Relaxed structures from a DFT study of these cases:
- an O vacancy with added N near the interface of amorphous HfO2 on amorphous InGa3Zn2O8
- an O vacancy near the interface of amorphous HfO2 on amorphous InGa3Zn2O8

They can include metastable forms and reference structures, such as a clean host or a free molecule. Learned potentials proposed many of the starting structures, and made any amorphous part.

A periodic cell (Ga30Hf40In10NO159Zn20, charge -1), relaxed in HSE06:
260
Lattice="11 0 0 0 11 0 0 0 25.96" pbc="T T T"
O 6.32 8.368 0.013
Ga 0.883 4.849 0.18
O 0.652 1.336 0.388
Ga 1.826 9.336 0.563
O 4.526 5.752 0.729
O 4.298 10.987 0.655
O 0.602 7.99 0.785
O 10.283 5.829 0.947
O 3.476 8.462 0.906
Zn 4.764 1.891 1.001
In 9.754 2.441 1.112
O 7.711 9.96 1.323
Zn 7.292 0.856 1.704
O 1.844 5.49 1.673
O 7.206 5.855 1.713
Zn 7.098 7.961 1.8
In 9.778 9.829 1.853
O 1.02 10.344 1.931
Ga 1.401 1.286 2.146
O 6.236 2.618 2.133
Zn 5.728 4.577 2.102
Ga 4.517 9.776 2.088
O 3.154 2.02 2.186
Ga 0.522 6.753 2.265
O 9.064 7.789 2.338
O 0.587 3.016 2.413
O 9.351 0.87 2.485
Ga 8.912 5.597 2.55
In 3.475 6.767 2.452
O 8.91 3.714 2.574
Zn 2.626 3.837 2.702
O 5.233 8.08 2.857
O 5.772 0.059 2.977
O 1.719 7.851 3.133
O 4.237 4.912 3.357
O 3.339 10.161 3.448
Zn 7.56 2.848 3.637
O 10.608 5.772 3.551
Zn 4.025 0.995 3.724
Ga 1.506 9.664 3.722
Ga 0.177 4.054 3.924
O 10.285 9.659 3.982
O 1.191 0.748 4.072
O 8.193 6.065 4.292
In 10.105 0.804 4.526
In 9.056 7.967 4.491
Ga 6.756 10.668 4.459
O 1.917 4.273 4.563
Ga 5.458 7.894 4.707
O 7.108 8.902 4.652
O 8.031 0.987 4.937
O 3.477 6.9 4.859
O 6.582 3.61 5.05
O 10.322 2.937 5.098
Ga 3.479 5.06 5.149
O 3.684 1.961 5.287
Ga 7.23 5.206 5.562
O 1.598 9.3 5.557
O 5.913 6.46 5.713
O 5.872 0.25 5.951
In 1.893 1.297 6.058
Ga 2.756 8.037 6.092
Zn 5.088 2.906 6.155
O 4.567 8.706 6.296
O 9.725 7.912 6.44
O 10.823 0.349 6.552
Zn 0.02 9.328 6.687
Ga 7.469 1.087 6.779
O 4.092 4.535 6.808
Ga 10.521 3.367 6.891
Ga 4.723 10.389 7.077
O 10.531 5.154 7.217
O 7.947 5.191 7.274
O 3.013 0.001 7.371
O 1.121 2.63 7.449
Zn 5.636 7.24 7.416
O 6.355 2.334 7.539
O 9.126 2.326 7.627
Ga 9.107 6.625 7.604
O 2.005 7.477 7.66
O 8.344 10.757 7.774
Ga 9.958 0.629 8.241
Zn 0.901 5.906 8.193
O 7.383 7.671 8.21
O 5.798 10.422 8.535
O 0.354 9.851 8.642
In 7.696 3.608 8.713
Ga 4.227 4.694 8.736
Ga 7.423 9.436 8.835
O 4.501 6.68 8.873
Ga 2.178 10.373 8.91
Zn 5.45 1.53 9.118
Zn 1.952 2.547 9.225
O 3.891 2.931 9.238
O 10.151 6.918 9.188
Ga 2.795 7.418 9.403
O 6.031 4.708 9.462
O 2.3 5.513 9.495
O 3.453 9.186 9.528
O 1.974 0.756 10.009
Ga 10.685 8.742 10.014
O 9.902 0.968 10.077
O 7.154 2.058 10.085
O 8.897 9.355 10.131
In 6.312 6.661 10.167
O 8.755 4.214 10.532
O 6.364 8.85 10.459
O 0.757 3.305 10.566
O 1.318 7.917 10.572
O 4.848 0.665 10.707
Ga 9.498 5.907 10.669
Ga 4.795 9.867 10.693
Ga 8.279 0.932 10.984
Zn 0.557 0.548 11.19
Ga 1.656 4.819 11.204
O 8.113 6.921 11.178
O 3.32 4.218 11.628
In 4.227 2.316 11.679
Zn 7.212 3.489 11.694
O 10.966 5.559 11.668
Ga 7.878 8.846 11.671
O 0.067 9.662 11.837
O 5.159 6.667 11.885
In 10.257 3.131 12.041
O 7.585 10.724 12.188
O 4.414 9.384 12.404
O 8.43 2.061 12.499
Ga 4.681 5.067 12.505
Ga 1.115 8.132 12.494
N 5.679 3.501 12.822
O 0.134 1.316 12.931
O 2.04 6.492 12.871
O 3.03 1.19 12.957
Zn 5.631 8.079 13.187
O 1.146 3.825 13.273
O 7.533 8.306 13.37
O 10.565 7.548 13.474
Zn 10.371 10.459 13.456
Zn 3.377 10.345 13.607
O 9.554 4.337 13.655
Hf 0.174 5.615 13.813
Hf 7.4 0.841 14.063
Hf 1.735 2.156 14.073
O 2.087 8.743 14.089
O 4.24 5.342 14.318
Zn 8.938 7.668 14.506
Hf 3.095 6.96 14.663
O 8.856 10.717 14.703
O 5.72 1.819 14.97
O 4.875 7.936 14.964
Hf 5.222 3.77 15.12
O 6.179 10.446 15.25
O 0.276 10.527 15.164
O 8.557 2.154 15.278
O 1.59 5.712 15.304
O 3.136 2.959 15.445
O 6.981 4.864 15.471
O 3.061 10.836 15.469
Hf 8.829 4.178 15.598
O 10.006 5.899 15.589
O 0.683 1.944 15.789
Hf 9.965 0.844 16.083
O 8.002 7.836 16.17
Hf 1.54 9.428 16.158
Hf 4.76 0.537 16.306
Hf 6.175 8.704 16.369
O 2.648 7.655 16.598
O 10.942 8.063 16.794
O 10.991 4.015 16.983
Hf 0.59 6.125 17.005
Hf 1.886 2.979 17.16
O 5.316 3.939 17.154
O 4.769 9.746 17.502
O 9.948 10.386 17.543
O 8.42 4.312 17.593
O 5.457 7.163 17.59
O 6.066 1.147 17.741
O 3.529 1.769 17.845
Hf 6.756 5.537 17.811
Hf 9.083 8.467 17.81
O 9.559 1.834 17.871
O 2.151 10.041 17.928
O 2.148 4.842 17.987
O 7.351 9.571 18.031
Hf 3.635 8.086 18.404
O 1.079 1.723 18.608
O 8.179 6.792 18.704
Hf 5.282 2.77 18.843
Hf 10.045 3.642 18.798
O 10.738 5.751 18.873
O 1.673 7.552 19.072
Hf 10.175 0.457 19.239
Hf 2.697 0.459 19.326
Hf 6.568 10.988 19.359
O 6.09 4.707 19.469
O 3.825 6.405 19.637
O 10.088 8.379 19.6
O 6.968 2.083 19.876
Hf 1.776 5.634 19.887
O 4.672 0.922 20.012
O 3.496 9.418 20.032
O 8.827 4.48 20.174
O 0.827 10.717 20.185
O 8.474 10.805 20.172
O 0.728 3.905 20.275
O 4.177 3.413 20.441
Hf 9.428 6.436 20.412
O 9.897 2.087 20.46
Hf 0.879 8.725 20.562
O 6.236 9.781 21.025
O 2.373 1.585 21.141
Hf 4.721 5.308 21.16
Hf 7.641 3.288 21.324
O 0.378 6.741 21.295
O 8.097 7.663 21.357
Hf 0.584 2.341 21.514
O 2.654 5.574 21.725
Hf 4.422 9.041 21.852
Hf 8.185 9.601 21.858
Hf 4.216 1.996 22.013
O 6.607 4.894 21.997
O 5.316 7.172 21.995
O 10.321 9.456 21.983
O 2.315 8.413 22.091
O 9.088 5.598 22.413
O 6.226 2.149 22.532
O 4.233 10.952 22.53
O 4.224 3.961 22.903
Hf 7.245 6.646 22.936
O 8.693 2.801 22.981
O 0.466 3.481 23.136
Hf 1.656 6.75 23.059
O 0.448 0.939 23.239
O 7.264 8.676 23.524
O 8.727 10.731 23.535
Hf 10.727 10.153 23.79
Hf 9.644 4.387 23.904
O 3.17 1.695 24.033
O 0.365 8.191 23.972
O 4.295 8.913 24.016
Hf 7.104 2.195 24.422
O 3.132 6.356 24.391
O 0.332 5.78 24.503
O 5.816 5.958 24.472
Hf 3.935 10.847 24.558
O 6.095 0.288 24.691
Hf 1.273 2.185 24.666
O 8.546 6.491 24.686
Hf 4.153 4.482 24.779
O 1.923 10.272 24.959
O 8.032 3.908 25.096
Hf 7.527 9.948 25.162
O 5.417 2.998 25.406
Hf 10.224 7.347 25.398
Hf 4.657 7.452 25.361
O 10.685 3.492 25.545
O 2.342 3.826 25.463
O 9.645 9.393 25.544
Zn 7.229 5.49 25.812
O 8.226 1.277 25.898

A periodic cell (Ga30Hf40In10O160Zn20), relaxed in r2SCAN:
260
Lattice="11 0 0 0 11 0 0 0 25.96" pbc="T T T"
O 6.355 8.219 0.018
Ga 0.871 4.804 0.196
O 0.594 1.234 0.376
Ga 1.837 9.232 0.586
O 4.537 5.65 0.687
O 0.658 7.841 0.747
O 4.337 10.91 0.671
O 3.503 8.378 0.927
Zn 4.775 1.836 0.976
O 10.248 5.745 0.954
In 9.732 2.369 1.128
O 7.632 9.895 1.363
Zn 7.261 0.804 1.738
O 1.839 5.424 1.695
O 7.212 5.786 1.674
Zn 7.095 7.882 1.842
In 9.737 9.775 1.891
O 0.999 10.25 1.922
Ga 1.387 1.204 2.129
O 3.145 1.943 2.141
O 6.219 2.551 2.138
Zn 5.745 4.501 2.085
Ga 4.541 9.704 2.119
Ga 0.514 6.691 2.286
O 9.074 7.724 2.335
O 0.578 2.947 2.393
O 9.316 0.798 2.514
In 3.477 6.696 2.478
O 8.883 3.638 2.59
Ga 8.892 5.515 2.559
Zn 2.636 3.756 2.682
O 5.261 7.998 2.876
O 5.771 10.998 3.02
O 1.703 7.79 3.163
O 4.257 4.828 3.339
O 3.33 10.102 3.444
O 10.586 5.71 3.566
Zn 4.049 0.942 3.696
Zn 7.553 2.768 3.668
Ga 1.489 9.607 3.729
Ga 0.18 3.985 3.914
O 1.18 0.678 4.043
O 10.304 9.583 4.01
O 8.145 6.003 4.284
O 1.922 4.217 4.534
In 9.096 7.872 4.519
Ga 6.774 10.601 4.496
In 10.1 0.735 4.555
Ga 5.514 7.798 4.73
O 7.145 8.832 4.676
O 3.51 6.818 4.846
O 8.035 0.941 4.966
O 10.295 2.874 5.073
O 6.57 3.538 5.067
Ga 3.501 4.962 5.137
O 3.685 1.931 5.235
Ga 7.252 5.115 5.608
O 1.64 9.287 5.577
O 5.942 6.385 5.783
O 5.886 0.203 5.977
In 1.921 1.185 6.019
Ga 2.797 7.992 6.059
Zn 5.095 2.793 6.172
O 4.6 8.635 6.294
O 9.767 7.851 6.479
O 10.866 0.276 6.577
Zn 0.067 9.261 6.735
Ga 7.501 1.036 6.827
O 4.084 4.439 6.803
Ga 10.515 3.315 6.858
O 10.581 5.113 7.126
Ga 4.768 10.306 7.094
O 1.152 2.596 7.35
O 8.022 5.076 7.295
O 3.079 10.98 7.396
Zn 5.671 7.198 7.469
O 6.337 2.261 7.567
O 9.155 2.261 7.624
Ga 9.144 6.539 7.625
O 2.048 7.453 7.644
O 8.403 10.66 7.768
Zn 0.997 5.849 8.009
Ga 9.983 0.587 8.26
O 7.425 7.571 8.29
O 5.849 10.268 8.55
Ga 4.276 4.617 8.698
O 0.473 9.796 8.686
In 7.711 3.498 8.812
O 4.534 6.653 8.924
Ga 7.505 9.357 8.877
Ga 2.264 10.356 8.941
Zn 1.972 2.475 9.06
Zn 5.597 1.3 9.164
O 3.904 2.844 9.25
O 10.207 6.828 9.196
O 6.062 4.674 9.35
O 2.36 5.404 9.343
Ga 2.832 7.37 9.397
O 3.499 9.137 9.552
O 7.372 1.695 9.852
Ga 10.796 8.668 10.041
O 2.201 0.776 10.062
O 10.067 0.89 10.098
In 6.357 6.559 10.211
O 8.991 9.23 10.152
O 0.701 3.189 10.381
O 8.736 4.181 10.63
O 1.396 7.774 10.618
O 6.443 8.795 10.583
Ga 9.537 5.863 10.676
O 5.049 0.519 10.834
Ga 4.812 9.735 10.782
Ga 1.606 4.7 10.912
Ga 8.424 0.868 11.01
Zn 0.731 0.539 11.194
O 8.155 6.834 11.309
In 3.94 2.13 11.41
O 0.072 5.472 11.602
O 3.08 4.077 11.71
Ga 7.978 8.738 11.74
O 0.265 9.67 11.817
O 5.181 6.432 11.919
In 10.304 3.083 11.979
O 5.479 3.409 12.104
Zn 7.332 3.737 12.244
O 4.308 9.152 12.438
O 8.203 10.594 12.351
O 8.386 2.085 12.482
Ga 4.483 4.893 12.534
Ga 1.194 8.151 12.566
O 2.962 1.002 12.939
O 0.089 1.288 12.887
O 2.083 6.521 13.056
Zn 5.572 7.84 13.177
Zn 10.215 10.472 13.225
O 10.535 7.528 13.299
O 1.077 3.701 13.379
O 9.548 4.368 13.519
O 7.436 8.302 13.469
Hf 0.209 5.579 13.719
Zn 3.416 10.236 13.706
Hf 1.701 1.98 14.134
O 6.969 4.386 14.131
Hf 7.689 0.916 14.154
O 1.993 8.747 14.299
O 4.151 5.126 14.376
Zn 8.857 7.595 14.427
O 5.894 1.94 14.515
Hf 3.016 6.87 14.851
O 9.313 10.8 14.864
O 4.879 7.719 15.003
O 1.044 0.188 15.218
O 8.757 2.246 15.316
Hf 8.596 4.295 15.326
O 9.697 6.083 15.319
O 6.58 10.691 15.331
O 3.44 2.387 15.383
Hf 5.423 3.824 15.361
O 1.384 5.679 15.444
O 3.968 10.267 15.579
O 0.773 2.592 15.952
Hf 4.951 0.95 16.146
Hf 10.33 1.1 16.147
Hf 5.775 9.086 16.2
Hf 1.355 9.486 16.301
O 6.923 5.023 16.493
O 7.588 8.093 16.491
O 2.581 7.758 16.691
O 10.802 8.029 16.71
O 6.108 2.479 16.939
Hf 0.067 5.985 16.938
Hf 2.414 3.096 17.131
O 4.197 4.262 17.15
O 9.85 4.343 17.063
O 10.628 10.436 17.357
Hf 9.145 8.776 17.738
O 5.26 7.817 17.834
O 5.524 10.575 17.753
O 3.791 1.731 17.885
Hf 6.713 6.415 17.864
O 2.397 10.088 17.901
O 9.73 1.787 17.963
O 1.485 4.709 18.006
O 8.154 10.428 18.277
O 1.394 2.071 18.607
Hf 5.34 3.297 18.627
Hf 3.347 8.186 18.556
O 8.375 7.048 18.732
Hf 10.49 3.502 18.858
O 10.705 5.912 18.97
O 5.961 5.165 19.219
O 1.482 7.745 19.247
Hf 9.859 0.254 19.327
Hf 2.759 0.597 19.335
Hf 6.49 0.139 19.521
O 3.576 6.365 19.547
O 10.008 9.007 19.585
O 6.895 2.255 19.672
O 8.851 4.341 19.842
Hf 1.608 5.752 19.936
O 4.687 0.922 20.143
O 3.418 9.518 20.132
O 0.786 10.919 20.173
O 4.245 3.469 20.345
O 9.965 2.045 20.444
O 0.703 3.966 20.506
Hf 9.393 6.245 20.464
O 8.294 0.133 20.676
Hf 0.791 8.948 20.715
O 6.218 9.682 20.966
Hf 4.606 5.331 21.135
O 2.435 1.629 21.188
Hf 7.78 3.227 21.274
O 0.235 6.815 21.357
O 8.182 7.581 21.4
Hf 0.596 2.199 21.582
O 2.581 5.636 21.741
O 6.577 4.832 21.771
O 5.285 7.146 21.947
Hf 4.409 9.063 21.895
Hf 8.163 9.558 21.943
Hf 4.291 2.005 21.979
O 10.303 9.495 22.094
O 2.265 8.47 22.171
O 8.98 5.248 22.259
O 6.306 2.12 22.451
O 4.283 10.957 22.574
O 4.219 3.971 22.851
Hf 7.182 6.538 22.873
O 8.747 2.664 22.996
Hf 1.62 6.773 23.114
O 0.477 3.385 23.188
O 0.478 0.854 23.268
O 7.197 8.589 23.527
O 8.694 10.66 23.652
Hf 9.645 4.29 23.924
Hf 10.707 10.128 23.939
O 0.297 8.165 24.03
O 4.3 8.875 24.04
O 3.186 1.676 24.087
Hf 7.145 2.087 24.393
O 5.812 5.879 24.409
O 3.114 6.318 24.393
O 0.303 5.728 24.497
O 8.576 6.345 24.54
Hf 3.924 10.819 24.593
O 6.086 0.225 24.686
Hf 1.282 2.14 24.699
Hf 4.148 4.401 24.778
O 1.917 10.203 24.993
O 8.017 3.821 25.085
Hf 7.473 9.862 25.214
O 5.429 2.922 25.359
Hf 10.167 7.267 25.439
Hf 4.653 7.38 25.363
O 2.336 3.788 25.486
O 10.677 3.435 25.569
O 9.599 9.301 25.641
Zn 7.218 5.426 25.772
O 8.211 1.201 25.927
